Relaxed point defects in PbZn20Mg3O24 (R3)

Each is one defect in a periodic cell, named by the atoms that it adds and removes. Nearby atoms may have rearranged, and its site needn't be the most stable one. Unless it was free, the lattice is the bulk crystal's, which may come from another functional.

Li in place of one Zn atom (LiMg6O48Pb2Zn39, charge +1), loosely relaxed in r2SCAN:
96
Lattice="-5.6502 -9.7864 0 -11.3003 0 0 0 -6.5242 -10.5104" pbc="T T T"
Zn -8.539 -14.633 -10.505
Zn -5.63 -12.948 -10.464
Zn -8.448 -11.413 -10.502
Zn -11.307 -9.858 -10.503
Zn -8.385 -8.203 -10.462
Zn -2.912 -8.204 -10.463
Zn -5.669 -6.547 -10.495
Zn -14.045 -14.623 -10.438
Zn -14.134 -11.413 -10.44
Zn -5.646 -9.793 -10.446
Zn -11.328 -13.043 -10.343
O -14.156 -14.701 -8.5
O -8.437 -14.705 -8.509
O -5.645 -13.06 -8.485
O -14.143 -11.403 -8.487
O -8.439 -11.403 -8.5
O -5.647 -9.795 -8.472
O -11.29 -9.739 -8.507
O -8.478 -8.16 -8.481
O -2.809 -8.143 -8.483
O -5.648 -6.564 -8.494
O -11.276 -13.047 -8.297
O -11.293 -6.517 -8.227
Zn -10.325 -14.733 -8.003
Li -13.275 -13.057 -7.956
Zn -10.328 -11.358 -8.001
Zn -7.527 -13.052 -7.893
Zn -4.685 -11.428 -7.869
Zn -13.189 -9.823 -7.9
Zn -7.513 -9.763 -7.858
Zn -4.689 -8.185 -7.868
Zn -7.549 -6.484 -7.896
Mg -10.329 -8.166 -7.805
Mg -1.9 -6.535 -7.808
Mg -10.319 -4.856 -7.81
O -13.365 -13.066 -5.873
O -7.556 -13.065 -5.886
O -4.758 -11.423 -5.858
O -10.292 -11.288 -5.904
O -13.154 -9.803 -5.881
O -7.521 -9.753 -5.857
O -4.681 -8.192 -5.866
O -7.531 -6.505 -5.875
O -4.626 -5.015 -5.907
O -10.334 -8.149 -5.842
O -1.887 -6.55 -5.847
O -10.387 -4.883 -5.842
Pb -11.337 -13.051 -5.454
Zn -14.206 -11.34 -5.256
Zn -8.362 -11.4 -5.236
Zn -5.651 -9.788 -5.218
Zn -11.328 -9.667 -5.163
Zn -14.101 -8.176 -5.232
Zn -8.472 -8.131 -5.218
Zn -5.683 -6.641 -5.243
Zn -11.301 -6.526 -5.231
Zn -8.568 -4.978 -5.175
Zn -2.709 -4.929 -5.173
Zn -0.021 -3.275 -5.221
O -8.498 -11.457 -3.276
O -14.088 -11.412 -3.281
O -14.094 -8.15 -3.259
O -5.67 -6.488 -3.281
O -5.654 -3.264 -3.276
O -11.292 -9.794 -3.205
O -5.653 -9.785 -3.208
O -8.503 -8.132 -3.24
O -11.304 -6.528 -3.24
O -8.483 -4.889 -3.204
O -2.836 -4.898 -3.218
O -11.313 -3.295 -3.242
Zn -7.587 -9.793 -2.679
Zn -4.682 -8.108 -2.681
Zn -10.329 -1.671 -2.684
Mg -10.338 -11.393 -2.591
Zn -13.195 -9.774 -2.588
Zn -10.38 -8.135 -2.553
Zn -13.167 -6.525 -2.563
Zn -7.539 -6.533 -2.594
Zn -10.375 -4.922 -2.557
Mg -4.691 -4.929 -2.592
Mg -7.58 -3.257 -2.599
Zn -1.875 -3.269 -2.584
O -7.86 -9.798 -0.728
O -4.539 -7.863 -0.735
O -10.181 -1.903 -0.73
O -13.202 -9.787 -0.607
O -10.432 -8.13 -0.557
O -13.133 -6.469 -0.587
O -7.51 -6.533 -0.604
O -10.342 -4.966 -0.561
O -4.69 -4.831 -0.643
O -7.483 -3.298 -0.646
O -1.883 -3.248 -0.603
O -4.766 -1.653 -0.639
Pb -5.638 -9.772 -0.039

Li in place of one Zn atom (LiMg6O48Pb2Zn39, atomic moments summing to 0.9 μB), loosely relaxed in r2SCAN:
96
Lattice="-5.6502 -9.7864 0 -11.3003 0 0 0 -6.5242 -10.5104" pbc="T T T"
Zn -14.046 -14.621 -10.45
Zn -5.634 -12.955 -10.455
Zn -8.46 -11.418 -10.499
Zn -5.646 -9.793 -10.455
Zn -8.393 -8.193 -10.452
Zn -2.901 -8.2 -10.453
Zn -5.669 -6.536 -10.494
Zn -11.325 -13.046 -10.383
Zn -14.12 -11.417 -10.443
O -14.159 -14.707 -8.516
O -8.438 -14.699 -8.525
O -5.645 -13.058 -8.477
O -14.139 -11.393 -8.494
O -8.442 -11.406 -8.507
O -5.647 -9.794 -8.474
O -11.296 -9.735 -8.525
O -8.481 -8.159 -8.473
O -2.812 -8.137 -8.474
O -5.657 -6.562 -8.504
O -11.274 -13.046 -8.39
O -11.295 -6.513 -8.218
Zn -10.337 -14.715 -7.984
Li -13.253 -13.055 -7.953
Zn -10.346 -11.371 -7.984
Zn -7.534 -13.051 -7.888
Zn -4.678 -11.424 -7.866
Zn -13.186 -9.819 -7.892
Zn -7.516 -9.771 -7.857
Zn -4.698 -8.177 -7.865
Zn -7.549 -6.477 -7.889
Mg -10.337 -8.169 -7.801
Mg -1.905 -6.523 -7.802
Mg -10.314 -4.853 -7.802
O -10.256 -11.206 -5.96
O -4.589 -5.088 -5.962
O -13.417 -13.064 -5.939
O -7.558 -13.058 -5.884
O -4.76 -11.416 -5.859
O -13.159 -9.795 -5.878
O -7.511 -9.748 -5.858
O -4.686 -8.199 -5.867
O -7.534 -6.504 -5.873
O -10.336 -8.135 -5.839
O -1.88 -6.548 -5.842
O -10.39 -4.882 -5.836
Pb -11.339 -13.055 -5.393
Zn -14.183 -11.375 -5.278
Zn -8.4 -11.391 -5.256
Zn -5.669 -6.611 -5.261
Zn -5.649 -9.788 -5.221
Zn -11.313 -9.69 -5.184
Zn -14.107 -8.171 -5.241
Zn -8.471 -8.131 -5.232
Zn -11.301 -6.52 -5.235
Zn -8.544 -4.934 -5.197
Zn -2.749 -4.925 -5.192
Zn -0.022 -3.268 -5.236
O -8.508 -11.451 -3.282
O -14.088 -11.418 -3.287
O -14.098 -8.151 -3.264
O -5.666 -6.482 -3.285
O -11.318 -3.288 -3.253
O -11.291 -9.799 -3.212
O -5.655 -9.783 -3.209
O -8.499 -8.13 -3.25
O -11.305 -6.524 -3.244
O -8.478 -4.88 -3.21
O -2.845 -4.893 -3.224
O -5.657 -3.262 -3.133
Zn -15.976 -11.455 -2.694
Zn -7.59 -9.795 -2.688
Zn -4.687 -8.103 -2.688
Zn -13.194 -9.779 -2.604
Zn -10.379 -8.138 -2.578
Zn -13.173 -6.518 -2.586
Zn -7.535 -6.526 -2.608
Zn -10.371 -4.912 -2.582
Mg -4.699 -4.918 -2.565
Mg -7.571 -3.253 -2.571
Zn -1.885 -3.264 -2.601
Mg -4.694 -1.612 -2.563
O -7.861 -9.798 -0.737
O -4.543 -7.861 -0.742
O -10.179 -1.908 -0.742
O -13.201 -9.788 -0.617
O -10.427 -8.136 -0.588
O -13.139 -6.473 -0.613
O -7.512 -6.53 -0.613
O -10.343 -4.959 -0.591
O -4.685 -4.842 -0.613
O -7.497 -3.294 -0.613
O -1.885 -3.246 -0.615
O -4.756 -1.643 -0.608
Pb -5.642 -9.777 -0.037
Zn -8.542 -8.109 -0.002
Zn -11.306 -3.337 -0.002

Li in place of one Zn atom (LiMg12O96Pb4Zn79, charge -1), relaxed in r2SCAN:
192
Lattice="0 13.0485 5.2552 11.3003 -6.5242 5.2552 11.3003 6.5242 -5.2552" pbc="T T T"
O 8.483 4.92 -3.205
O 14.107 4.891 -3.197
O 11.312 9.769 -3.198
O 11.302 6.534 -2.934
Zn 9.429 3.27 -2.614
Zn 15.08 3.275 -2.592
Zn 6.588 4.875 -2.588
Zn 9.422 9.774 -2.609
Zn 12.285 11.411 -2.597
Mg 12.255 4.874 -2.519
Mg 9.391 6.535 -2.517
Mg 12.295 8.189 -2.519
O 12.391 1.921 -0.74
O 6.772 7.873 -0.743
O 14.802 9.768 -0.709
O 17.834 1.628 -0.602
O 6.523 1.652 -0.604
O 3.81 3.313 -0.622
O 9.438 3.251 -0.618
O 15.106 3.305 -0.598
O 6.607 4.827 -0.603
O 17.925 4.814 -0.597
O 12.261 4.922 -0.562
O 9.432 6.488 -0.562
O 15.069 6.534 -0.61
O 12.21 8.158 -0.557
O 9.396 9.772 -0.61
O 12.186 11.422 -0.596
O 9.454 13.101 -0.603
O 12.268 14.627 -0.6
Zn 5.622 0.009 0.027
Zn 16.931 -0.019 0.018
Zn 8.402 1.673 -0.007
Zn 14.192 1.661 -0.009
Zn 19.715 1.67 -0.01
Zn 8.479 4.876 0.026
Zn 14.13 4.913 0.023
Zn 19.8 4.875 0.026
Zn 5.644 6.444 -0.005
Zn 16.947 6.433 -0.017
Zn 11.303 6.527 0.041
Zn 11.287 9.78 0.022
Zn 14.09 11.431 -0.037
Zn 8.543 11.455 -0.011
Zn 11.306 13.045 0.042
Zn 8.476 14.705 0.014
Zn 14.145 14.674 0.025
Zn 11.302 16.241 -0.011
Zn 2.899 1.696 0.061
Zn 16.951 3.249 0.056
Zn 5.626 3.264 0.117
Zn 11.299 3.339 0.079
Zn 2.845 4.89 0.088
Zn 8.542 8.112 0.08
Zn 14.084 8.14 0.051
O 14.105 -1.64 2.036
O 5.634 -0.037 2.005
O 16.93 -0.031 2.001
O 2.786 1.597 1.989
O 8.53 1.604 1.971
O 14.091 1.593 1.975
O 19.817 1.614 1.975
O 2.822 4.925 2.028
O 8.516 4.891 2.006
O 14.113 4.913 2.009
O 19.806 4.885 2.011
O 11.3 6.523 2.037
O 5.647 6.584 1.971
O 16.944 6.563 1.97
O 14.13 8.168 2.049
O 19.752 8.151 2.049
O 11.277 9.767 2.008
O 8.438 11.396 1.973
O 14.161 11.409 1.968
O 5.665 13.036 2.049
O 8.46 14.717 1.999
O 14.157 14.681 2.011
O 11.295 16.364 1.975
O 8.49 -1.611 2.055
O 11.318 3.237 2.056
O 5.689 3.262 2.08
O 16.95 3.256 2.066
O 2.84 8.182 2.058
O 8.452 8.155 2.057
O 16.965 13.033 2.051
O 11.296 13.057 2.057
O 11.307 -0.008 2.312
O 5.652 9.793 2.31
O 16.941 9.785 2.262
Zn 6.617 1.602 2.546
Zn 6.595 4.934 2.546
Zn 9.436 -3.26 2.642
Zn 3.751 0.052 2.637
Zn 17.93 1.58 2.562
Zn 9.408 3.247 2.636
Zn 15.009 3.241 2.564
Li 3.712 3.252 2.588
Zn 17.909 4.946 2.563
Zn 3.772 6.495 2.643
Zn 15.076 6.524 2.632
Zn 12.241 8.146 2.648
Zn 9.406 9.8 2.641
Zn 20.711 9.794 2.635
Zn 12.28 11.382 2.552
Zn 9.358 13.046 2.557
Zn 15.06 13.037 2.633
Zn 12.26 14.739 2.562
Zn 15.081 -3.261 2.661
Mg 12.261 -1.667 2.737
Zn 6.592 -1.638 2.667
Mg 9.394 0.005 2.74
Zn 15.058 -0.008 2.651
Mg 12.266 1.645 2.737
Zn 12.231 4.899 2.66
Zn 9.426 6.527 2.662
Zn 20.733 6.526 2.657
Zn 0.948 8.135 2.66
Mg 6.598 8.128 2.74
Mg 17.891 8.134 2.71
Mg 3.74 9.798 2.737
Mg 15.037 9.794 2.698
Mg 6.612 11.446 2.735
Mg 17.905 11.428 2.71
Zn 3.763 13.052 2.65
Zn 6.579 14.695 2.667
Zn 17.888 14.685 2.66
O 12.406 -4.599 4.511
O 6.788 1.298 4.491
O 14.737 3.24 4.516
O 6.759 5.247 4.489
O 18.042 5.181 4.516
O 1.125 11.148 4.516
O 12.416 11.145 4.507
O 9.083 13.036 4.507
O 20.398 13.034 4.513
O 9.448 -3.278 4.64
O 15.064 0.014 4.639
O 9.395 3.248 4.638
O 3.789 6.528 4.649
O 15.092 6.506 4.632
O 12.268 8.099 4.645
O 9.419 9.819 4.64
O 20.719 9.815 4.635
O 15.048 13.033 4.633
O 3.742 13.052 4.638
O 12.279 -1.606 4.69
O 9.451 -0.042 4.697
O 12.207 1.626 4.694
O 12.181 4.896 4.653
O 9.463 6.582 4.655
O 6.617 8.21 4.696
O 17.912 8.188 4.669
O 3.786 9.765 4.693
O 15.088 9.751 4.661
O 6.553 11.432 4.69
O 17.857 11.413 4.669
Pb 5.667 3.266 5.143
Pb 11.319 -6.505 5.241
Pb 16.95 3.253 5.23
Zn 8.536 4.933 5.235
Zn 14.064 4.929 5.246
Zn 11.302 9.712 5.243
Pb 11.293 13.048 5.23
Zn 11.315 -3.186 5.337
Zn 11.317 -0.015 5.311
Zn 8.54 1.583 5.325
Zn 14.061 1.581 5.339
Zn 11.279 3.248 5.279
Zn 11.308 6.525 5.305
Zn 5.65 6.619 5.327
Zn 16.954 6.606 5.327
Zn 14.148 8.14 5.26
Zn 8.484 8.181 5.278
Zn 5.65 9.801 5.305
Zn 16.948 9.785 5.286
Zn 2.9 11.394 5.339
Zn 8.404 11.385 5.334
Zn 14.195 11.37 5.315
Zn 19.706 11.383 5.328
O 8.44 4.865 7.223
O 14.173 4.882 7.23
O 14.16 8.153 7.242
O 11.3 9.828 7.227
O 11.305 -0.008 7.303
O 11.285 3.236 7.264
O 11.306 6.524 7.316
O 8.47 8.183 7.263
O 5.654 9.786 7.299
O 16.951 9.787 7.275
Zn 12.286 4.851 7.819
Zn 9.365 6.508 7.816
Zn 12.271 8.209 7.821
